Relaxed structures: amorphous Ni60B40

A learned potential made each cell by melting and quenching, and DFT then relaxed it at 0 K.

A cell of the glass, with its volume free (40 B and 60 Ni atoms), relaxed in r2SCAN:
100
Lattice="9.5295 0 0 0 9.5295 0 0 0 9.5295" pbc="T T T"
Ni 8.071 8.01 0.011
B 9.102 4.613 0.121
B 4.045 0.649 0.354
Ni 5.162 2.42 0.468
Ni 0.361 6.489 0.645
Ni 4.705 8.102 0.642
Ni 5.101 4.852 0.749
Ni 2.597 5.289 0.66
Ni 1.073 3.18 0.796
Ni 8.737 1.47 1.01
Ni 2.51 8.982 1.046
B 3.068 7.099 1.134
B 3.631 3.641 1.237
Ni 7.592 5.652 1.251
B 6.578 7.413 1.259
B 6.728 1.434 1.446
Ni 0.197 8.844 1.576
B 1.183 1.145 1.737
Ni 3.058 1.829 1.721
B 0.667 4.871 1.713
Ni 7.137 3.339 1.814
B 8.366 7.344 1.947
Ni 5.064 0.529 2.046
Ni 7.324 9.177 2.204
B 6.119 4.967 2.509
B 5.376 8.016 2.468
Ni 4.248 6.196 2.638
Ni 2.342 4.18 2.742
Ni 1.748 6.982 2.692
B 8.023 1.74 2.837
Ni 4.737 3.566 2.949
B 1.662 9.058 2.929
Ni 9.385 3.348 2.998
B 1.59 2.391 3.059
Ni 9.137 5.765 3.096
Ni 6.686 6.741 3.325
Ni 3.578 8.6 3.318
Ni 0.252 0.877 3.565
Ni 6.269 1.778 3.758
Ni 8.887 8.079 3.802
B 4.479 0.841 3.995
Ni 5.887 8.91 4.124
B 7.773 0.294 4.166
Ni 7.069 4.219 4.153
B 5.258 5.194 4.156
Ni 2.561 1.241 4.333
B 3.538 4.707 4.365
B 0.79 6.859 4.522
B 2.56 3.214 4.569
B 8.989 4.22 4.837
Ni 1.293 4.981 4.755
Ni 8.335 2.208 4.921
Ni 3.046 6.711 4.938
Ni 1.606 8.627 4.917
B 7.354 7.924 5.126
Ni 4.521 2.405 5.339
Ni 8.546 6.212 5.406
B 6.53 2.735 5.548
B 1.07 0.887 5.675
B 4.381 5.394 5.714
Ni 6.192 6.109 5.73
Ni 4.049 9.2 5.783
B 5.732 8.082 5.892
Ni 8.851 9.44 5.867
Ni 0.807 2.974 6.043
Ni 6.52 0.629 6.118
Ni 2.984 4.138 6.397
Ni 7.796 4.017 6.544
B 0.164 4.894 6.469
Ni 1.032 6.75 6.597
B 2.679 7.93 6.61
Ni 2.687 1.601 6.939
B 8.109 1.826 6.856
Ni 4.37 7.014 7.117
Ni 7.274 7.814 7.168
B 4.746 1.059 7.273
B 0.483 1.404 7.303
B 4.276 2.794 7.347
B 5.461 8.856 7.436
Ni 1.23 9.045 7.362
B 6.823 5.519 7.501
Ni 6.204 2.467 7.596
Ni 4.977 4.687 7.64
B 9.197 7.883 7.794
Ni 8.656 5.917 8.027
B 1.419 2.716 8.12
Ni 8.476 0.408 8.22
Ni 1.173 4.703 8.186
B 3.08 5.351 8.156
Ni 3.656 9.199 8.235
Ni 8.969 2.854 8.438
Ni 2.281 7.221 8.65
Ni 3.131 3.333 8.833
Ni 6.089 6.645 8.946
Ni 7.113 4.21 9.011
Ni 6.042 0.361 9.059
Ni 1.349 1.022 9.229
B 4.118 6.374 9.21
B 0.622 8.523 9.219
B 7.19 2.196 9.409

A cell of the glass, with its volume free (40 B and 60 Ni atoms), relaxed in r2SCAN:
100
Lattice="9.524 0 0 0 9.524 0 0 0 9.524" pbc="T T T"
Ni 8.717 8.954 0.059
Ni 4.386 0.075 0.223
B 4.766 2.263 0.199
Ni 1.247 5.069 0.199
B 2.257 9.487 0.235
Ni 1.262 7.691 0.41
Ni 9.395 3.094 0.551
Ni 3.336 6.595 0.724
B 1.884 3.322 0.917
Ni 3.834 3.966 0.918
B 8.764 5.051 0.865
B 5.883 1.31 1.236
Ni 6.199 3.454 1.227
Ni 2.91 1.682 1.263
Ni 6.535 8.849 1.255
Ni 0.716 0.569 1.521
Ni 8.043 6.915 1.544
Ni 7.851 1.453 1.677
B 0.439 6.089 1.725
B 4.744 7.972 1.68
B 7.228 5.1 1.824
Ni 5.354 5.827 1.751
Ni 2.776 8.712 2.127
B 8.428 9.102 2.148
B 1.973 6.804 2.201
Ni 2.304 4.91 2.477
Ni 4.794 0.35 2.642
Ni 1.089 2.755 2.705
Ni 8.35 3.727 2.736
B 4.85 4.089 2.682
B 3.664 6.858 2.707
Ni 0.424 7.896 2.711
B 1.995 0.978 3.083
Ni 5.959 2.345 3.295
Ni 6.228 7.457 3.285
Ni 3.44 2.853 3.414
B 8.157 8.039 3.582
B 7.96 2.06 3.732
Ni 6.522 4.912 3.747
Ni 0.211 5.489 3.723
Ni 7.058 0.214 3.755
Ni 9.463 0.772 3.864
Ni 4.275 5.573 4.099
B 3.495 0.701 4.158
B 1.738 4.025 4.153
Ni 4.126 8.09 4.296
B 4.986 3.73 4.418
Ni 1.807 8.923 4.46
B 5.19 0.333 4.642
Ni 2.134 6.503 4.557
B 0.094 7.498 4.566
B 8.241 4.638 4.807
Ni 7.862 6.506 4.932
Ni 2.025 1.803 5.088
Ni 0.062 3.274 5.062
B 5.778 6.549 5.072
B 6.125 8.317 5.231
Ni 7.105 3.061 5.298
B 8.204 1.317 5.418
Ni 4.598 2.208 5.52
Ni 8.258 8.708 5.601
Ni 2.832 4.14 5.813
B 2.579 7.87 5.969
B 0.307 1.452 6.053
Ni 5.481 4.714 6.116
Ni 3.737 0.012 6.209
Ni 6.425 0.757 6.158
Ni 0.528 7.156 6.417
B 2.357 6.115 6.544
Ni 4.319 6.948 6.46
B 2.991 1.905 6.837
B 1.37 2.846 6.81
Ni 1.423 9.488 6.795
Ni 7.82 4.848 6.895
B 6.199 2.74 7
Ni 6.705 7.134 6.982
Ni 0.89 4.789 7.231
Ni 8.672 0.58 7.43
Ni 8.986 2.861 7.575
B 8.318 8.162 7.62
Ni 4.732 1.519 7.846
B 5.415 5.758 7.804
B 4.736 8.895 7.828
Ni 3.328 5.394 8.094
Ni 2.867 8.054 8.141
B 0.566 8.318 8.15
B 2.961 0.601 8.211
B 1.56 6.473 8.238
Ni 6.571 9.255 8.34
Ni 2.696 3.077 8.413
Ni 5.259 3.795 8.386
B 8.854 4.517 8.649
Ni 9.021 6.534 8.591
Ni 1.115 1.338 8.762
Ni 6.905 2.071 8.852
Ni 5.279 7.368 9.071
B 7.273 7.549 9.149
B 8.708 1.419 9.286
Ni 6.977 5.457 9.3
B 4.835 5.421 9.439

A cell of the glass, with its volume free (40 B and 60 Ni atoms), relaxed in r2SCAN:
100
Lattice="9.5093 0 0 0 9.5093 0 0 0 9.5093" pbc="T T T"
Ni 1.974 4.238 0.001
B 8.982 8.894 0.082
Ni 4.475 1.604 0.19
Ni 9.056 4.684 0.247
Ni 2.299 6.711 0.228
B 7.876 6.36 0.315
B 8.473 2.686 0.576
B 5.969 0.296 0.686
B 2.588 0.587 0.706
Ni 6.605 3.24 0.948
B 2.854 2.525 0.966
Ni 4.308 4.152 0.975
Ni 7.892 0.779 1.238
B 2.306 8.382 1.231
Ni 0.841 2.433 1.392
Ni 4.191 8.977 1.367
Ni 4.4 6.569 1.464
B 6.556 6.758 1.477
B 2.72 5.343 1.609
Ni 8.688 7.627 1.655
Ni 0.753 0.011 1.832
B 5.849 4.981 2.028
Ni 7.84 5.342 2.076
B 1.502 6.992 2.135
Ni 0.856 4.866 2.26
Ni 6.331 8.57 2.307
Ni 5.664 1.471 2.364
Ni 2.902 1.191 2.574
Ni 8.279 2.965 2.656
Ni 2.881 3.605 2.734
B 5.266 3.51 2.793
B 0.025 6.39 3.005
B 9.46 1.358 3.15
B 4.627 8.043 3.239
Ni 2.717 8.368 3.199
Ni 5.728 6.485 3.399
Ni 2.753 5.976 3.537
B 4.236 2.314 3.568
Ni 8.204 9.296 3.594
B 8.753 4.639 3.736
B 1.487 0.562 3.834
B 6.447 0.502 3.926
Ni 6.747 4.491 4.034
Ni 0.63 3.117 4.112
Ni 8.012 6.8 4.15
Ni 0.622 7.976 4.058
B 7.976 1.688 4.164
Ni 4.532 0.291 4.322
B 2.274 4.269 4.487
Ni 5.908 2.393 4.651
Ni 4.314 4.294 4.692
Ni 2.667 2.113 4.818
Ni 0.544 5.581 4.917
Ni 4.173 7.218 5.141
B 2.179 7.251 5.097
Ni 6.339 8.239 5.186
Ni 0.124 0.653 5.342
B 6.258 6.175 5.329
B 8.109 5.173 5.408
B 8.596 8.337 5.427
Ni 2.491 9.222 5.536
Ni 8.206 3.104 5.604
Ni 7.132 0.795 5.868
B 1.355 3.92 5.891
Ni 2.595 5.587 6.15
B 5.102 3.392 6.265
B 4.625 5.281 6.441
B 4.637 8.771 6.407
Ni 7.973 6.758 6.626
Ni 0.863 7.688 6.563
Ni 4.68 1.324 6.727
B 2.567 1.477 6.674
Ni 6.644 4.732 6.718
B 6.584 2.522 6.805
Ni 0.73 2.429 6.92
Ni 3.184 3.372 6.923
B 1.256 0.301 7.149
B 8.372 1.634 7.108
B 6.472 8.84 7.247
Ni 5.563 6.955 7.282
Ni 0.363 4.865 7.399
Ni 8.534 9.052 7.426
B 3.158 0.102 7.534
Ni 3.174 7.62 7.508
B 1.701 6.246 7.898
Ni 7.962 3.293 8.184
B 7.945 5.49 8.233
Ni 5.399 3.342 8.253
Ni 3.831 5.354 8.296
Ni 6.749 1.091 8.416
Ni 4.874 9.003 8.502
Ni 2.207 1.772 8.671
Ni 9.412 6.972 8.741
B 0.439 3.152 8.848
Ni 9.298 1.256 8.873
B 3.576 3.258 8.883
Ni 1.425 8.9 8.921
B 4.468 7.109 9.05
Ni 7.055 8.186 9.318
Ni 6.153 5.531 9.364

A cell of the glass, with its volume free (40 B and 60 Ni atoms), relaxed in r2SCAN:
100
Lattice="9.5521 0 0 0 9.5521 0 0 0 9.5521" pbc="T T T"
Ni 5.865 7.365 0.028
Ni 3.785 5.941 0.141
B 8.316 0.776 0.235
B 0.188 3.519 0.271
Ni 4.473 0.182 0.444
Ni 4.49 3.31 0.365
B 7.686 3.774 0.518
Ni 1.282 5.245 0.455
Ni 2.153 8.932 0.59
Ni 6.421 1.846 0.726
B 7.721 7.007 0.819
Ni 0.169 7.431 0.812
B 2.736 1.288 0.939
B 3.835 7.764 0.919
Ni 6.164 5.038 1.143
Ni 1.978 3.14 1.295
Ni 7.187 9.024 1.312
Ni 8.641 5.333 1.403
Ni 8.715 2.371 1.498
Ni 9.482 0.053 1.769
B 5.373 8.153 1.854
Ni 2.291 6.805 2.001
B 5.539 0.383 2.05
B 5.507 3.357 2.162
Ni 4.1 1.831 2.302
Ni 3.812 4.604 2.286
B 1.428 8.515 2.481
B 1.613 4.888 2.564
Ni 3.606 8.933 2.644
Ni 6.921 6.906 2.669
Ni 1.799 1.126 2.874
Ni 6.466 1.754 3.051
Ni 7.421 4.068 3.066
Ni 9.303 7.344 3.18
B 9.095 5.32 3.332
Ni 4.533 6.758 3.284
B 8.33 2.256 3.395
Ni 0.36 3.491 3.364
B 2.712 5.852 3.644
Ni 8.148 0.205 3.805
B 6.106 5.475 3.845
Ni 5.841 8.93 3.783
B 0.54 9.276 3.829
B 3.128 1.93 4.102
B 0.088 1.493 4.227
Ni 4.852 2.913 4.291
Ni 2.598 3.942 4.298
B 4.504 4.974 4.292
Ni 2.058 7.826 4.273
B 7.52 7.96 4.527
B 1.47 2.36 4.632
B 4.054 8.119 4.693
Ni 0.904 5.58 4.831
Ni 7.878 5.952 4.779
B 5.889 1.197 4.88
Ni 7.447 2.36 5.139
Ni 4.085 0.511 5.151
Ni 1.479 0.549 5.537
Ni 3.345 6.048 5.542
Ni 5.772 7.159 5.467
Ni 9.327 8.325 5.489
Ni 6.132 4.492 5.692
B 4.101 4.076 5.779
Ni 6.961 9.463 6.024
B 1.376 7.224 6.087
Ni 2.876 2.463 6.156
B 8.439 4.618 6.253
Ni 9.536 2.609 6.357
B 2.381 4.437 6.389
B 7.638 7.546 6.37
Ni 2.99 8.237 6.467
Ni 5.528 2.188 6.746
B 0.605 4.582 6.663
Ni 9.268 6.407 6.833
B 2.99 0.586 6.93
B 7.682 1.557 6.94
B 7.472 3.339 6.941
B 1.44 1.484 7.434
Ni 9.26 0.389 7.462
Ni 6.906 5.965 7.468
B 6.287 8.039 7.482
Ni 4.613 6.822 7.586
Ni 4.06 4.327 7.721
Ni 2.089 5.962 7.735
Ni 4.691 9.36 7.664
Ni 1.163 8.108 8.044
Ni 1.479 3.475 8.111
Ni 6.84 0.435 8.38
Ni 8.837 4.681 8.408
Ni 3.217 1.75 8.545
Ni 6.379 3.736 8.539
Ni 8.149 7.874 8.541
Ni 8.372 2.386 8.645
B 3.231 7.835 8.618
B 5.234 1.69 8.695
B 0.252 6.423 8.715
B 5.458 5.442 8.788
B 0.073 9.151 9.343
Ni 0.936 1.418 9.436
B 2.853 4.215 9.358

A cell of the glass, with its volume free (40 B and 60 Ni atoms), relaxed in r2SCAN:
100
Lattice="9.5332 0 0 0 9.5332 0 0 0 9.5332" pbc="T T T"
B 0.913 6.658 0.03
Ni 8.472 6.458 0.139
Ni 4.209 9.409 0.091
Ni 6.978 3.155 0.163
Ni 8.085 8.932 0.176
Ni 1.189 0.596 0.324
Ni 0.763 4.566 0.285
Ni 3.334 4.304 0.373
B 7.995 1.394 0.473
Ni 5.966 7.656 0.594
B 1.227 2.643 0.817
Ni 2.291 8.016 0.801
Ni 6.126 0.939 0.918
B 0.176 8.094 0.883
B 5.128 2.814 1.012
B 8.199 4.662 0.956
Ni 3.168 1.928 1.08
B 2.165 5.859 1.071
Ni 6.186 5.144 1.478
Ni 4 6.521 1.536
Ni 8.958 2.926 1.586
B 2.715 0.22 1.997
B 6.632 8.8 2.033
Ni 0.476 6.349 2.176
Ni 8.181 0.591 2.327
Ni 4.329 3.656 2.51
Ni 7.81 7.241 2.453
Ni 4.613 8.965 2.478
Ni 1.319 1.693 2.62
Ni 6.639 2.673 2.599
B 5.726 7.151 2.627
Ni 0.872 8.838 2.576
Ni 2.349 4.939 2.816
B 2.757 8.104 2.809
B 6.251 0.746 2.975
B 3.342 1.947 3.015
B 0.712 3.743 2.95
B 4.86 5.564 3.032
Ni 8.08 4.684 3.096
B 5.925 4.21 3.677
B 9.23 7.812 3.77
Ni 9.077 2.578 4.098
Ni 4.056 7.223 4.105
Ni 2.955 0.277 4.157
B 5.055 0.424 4.241
B 8.463 6.319 4.212
Ni 6.498 8.528 4.152
Ni 6.345 6.09 4.328
Ni 4.801 2.362 4.414
Ni 2.328 2.92 4.404
Ni 1.595 7.366 4.447
Ni 9.034 0.087 4.546
B 7.224 3.284 4.548
Ni 0.511 4.914 4.549
B 1.09 1.303 4.639
B 2.322 5.52 4.698
Ni 6.959 1.255 4.801
Ni 4.09 4.806 4.761
B 2.946 8.359 5.642
Ni 5.993 4.157 5.9
Ni 8.11 5.331 5.924
Ni 9.058 7.548 5.855
Ni 4.795 9.069 5.946
B 7.378 9.073 5.904
B 3.957 3.207 6.006
B 5.106 6.031 6.053
Ni 1.314 9.436 6.084
Ni 0.754 2.266 6.345
Ni 2.114 4.238 6.335
Ni 3.091 6.475 6.279
Ni 7.969 2.914 6.415
Ni 3.145 1.484 6.52
B 0.068 4.123 6.541
Ni 6.506 7.335 6.532
B 1.473 7.537 6.621
Ni 5.647 1.931 6.723
Ni 8.625 0.657 7.03
Ni 0.647 5.897 7.494
B 8.086 8.37 7.487
Ni 4.23 4.556 7.556
B 8.169 6.496 7.575
B 4.647 6.743 7.609
B 4.494 0.538 7.71
Ni 3.043 8.59 7.682
B 1.137 0.921 7.82
B 6.37 3.593 7.794
Ni 6.406 9.531 7.963
B 7.279 1.88 8.084
Ni 8.326 4.473 8.234
B 2.184 4.592 8.227
Ni 0.501 8.305 8.255
Ni 6.211 5.71 8.39
Ni 2.005 2.695 8.519
B 2.916 0.935 8.578
B 7.075 7.529 8.557
Ni 4.559 2.3 8.739
Ni 2.729 6.39 8.676
Ni 9.206 2.247 8.754
B 4.264 7.508 9.162
B 5.262 4.205 9.321

A cell of the glass, with its volume free (40 B and 60 Ni atoms), relaxed in r2SCAN:
100
Lattice="9.5141 0 0 0 9.5141 0 0 0 9.5141" pbc="T T T"
B 0.325 0.241 0.22
Ni 5.475 0.473 0.2
Ni 3.656 3.736 0.441
B 9.351 4.168 0.52
B 2.418 2.116 0.647
Ni 2.689 0.199 0.665
Ni 7.967 0.991 0.655
B 4.201 8.2 0.68
Ni 4.545 6.121 0.77
B 6.69 5.782 0.915
B 2.66 5.424 1.086
Ni 6.256 7.926 1.138
Ni 0.95 8.268 1.236
B 8.901 2.651 1.446
Ni 0.717 5.887 1.381
Ni 5.9 3.948 1.548
B 5.933 1.947 1.565
Ni 1.414 3.562 1.643
Ni 0.727 1.167 1.953
B 6.492 0.344 2.052
Ni 8.058 6.662 2.108
Ni 8.25 4.316 2.316
B 4.526 7.261 2.331
Ni 8.392 8.972 2.398
Ni 4.239 9.166 2.496
B 4.58 3.036 2.619
B 2.213 9.418 2.629
Ni 2.931 1.921 2.703
Ni 3.825 4.91 2.814
B 1.926 5.159 2.82
Ni 2.449 7.147 2.805
B 0.206 7.35 2.751
Ni 5.982 6.072 2.891
Ni 7.845 1.788 3.068
B 0.056 2.853 3.108
Ni 5.422 1.515 3.542
Ni 6.4 8.694 3.761
B 7.835 5.524 3.881
Ni 0.487 5.832 3.972
Ni 0.809 8.74 3.951
Ni 1.634 3.663 4.122
Ni 6.317 3.932 4.061
B 8.368 0.084 4.295
Ni 4.254 7.387 4.349
Ni 0.483 1.519 4.541
Ni 8.356 7.471 4.453
Ni 2.827 0.198 4.561
Ni 3.997 3.293 4.558
B 4.767 5.321 4.59
B 4.764 9.401 4.559
Ni 8.698 3.788 4.756
B 2.266 7.609 4.851
B 2.498 2.128 5.199
Ni 2.829 5.657 5.304
Ni 6.472 6.25 5.284
Ni 7.061 1.167 5.423
B 5.614 2.55 5.384
B 8.667 5.812 5.576
B 7.382 8.674 5.697
B 0.987 2.894 5.874
B 7.135 3.197 5.877
Ni 4.327 1.243 6.028
B 1.55 8.952 5.969
Ni 5.471 8.453 6.126
B 4.627 6.435 6.178
Ni 0.785 7.084 6.154
Ni 9.152 9.4 6.272
Ni 5.315 4.346 6.367
Ni 0.601 4.708 6.539
Ni 2.8 3.535 6.756
Ni 3.093 7.796 6.779
Ni 1.727 1.336 6.936
Ni 8.786 2.442 6.898
Ni 7.7 4.726 6.993
Ni 7.895 7.189 7.014
B 1.994 6.028 7.299
B 6.068 6.198 7.301
Ni 6.066 2.293 7.514
B 4.945 0.166 7.674
Ni 7.025 9.426 7.705
Ni 3.82 5.537 7.837
B 4.492 3.551 8.105
Ni 1.185 8.761 8.146
B 9.068 0.521 8.173
B 9.165 4.051 8.208
B 7.698 1.611 8.348
Ni 5.083 7.727 8.398
Ni 3.79 1.633 8.524
B 2.285 2.877 8.525
B 3.448 8.979 8.53
Ni 1.519 4.763 8.828
Ni 5.983 4.829 8.781
B 6.852 6.865 8.851
Ni 0.463 2.282 9.146
B 0.581 7.012 9.141
Ni 8.484 5.742 9.17
Ni 8.488 8.164 9.229
Ni 2.569 7.08 9.27
Ni 7.64 3.268 9.384
B 5.475 2.672 9.503
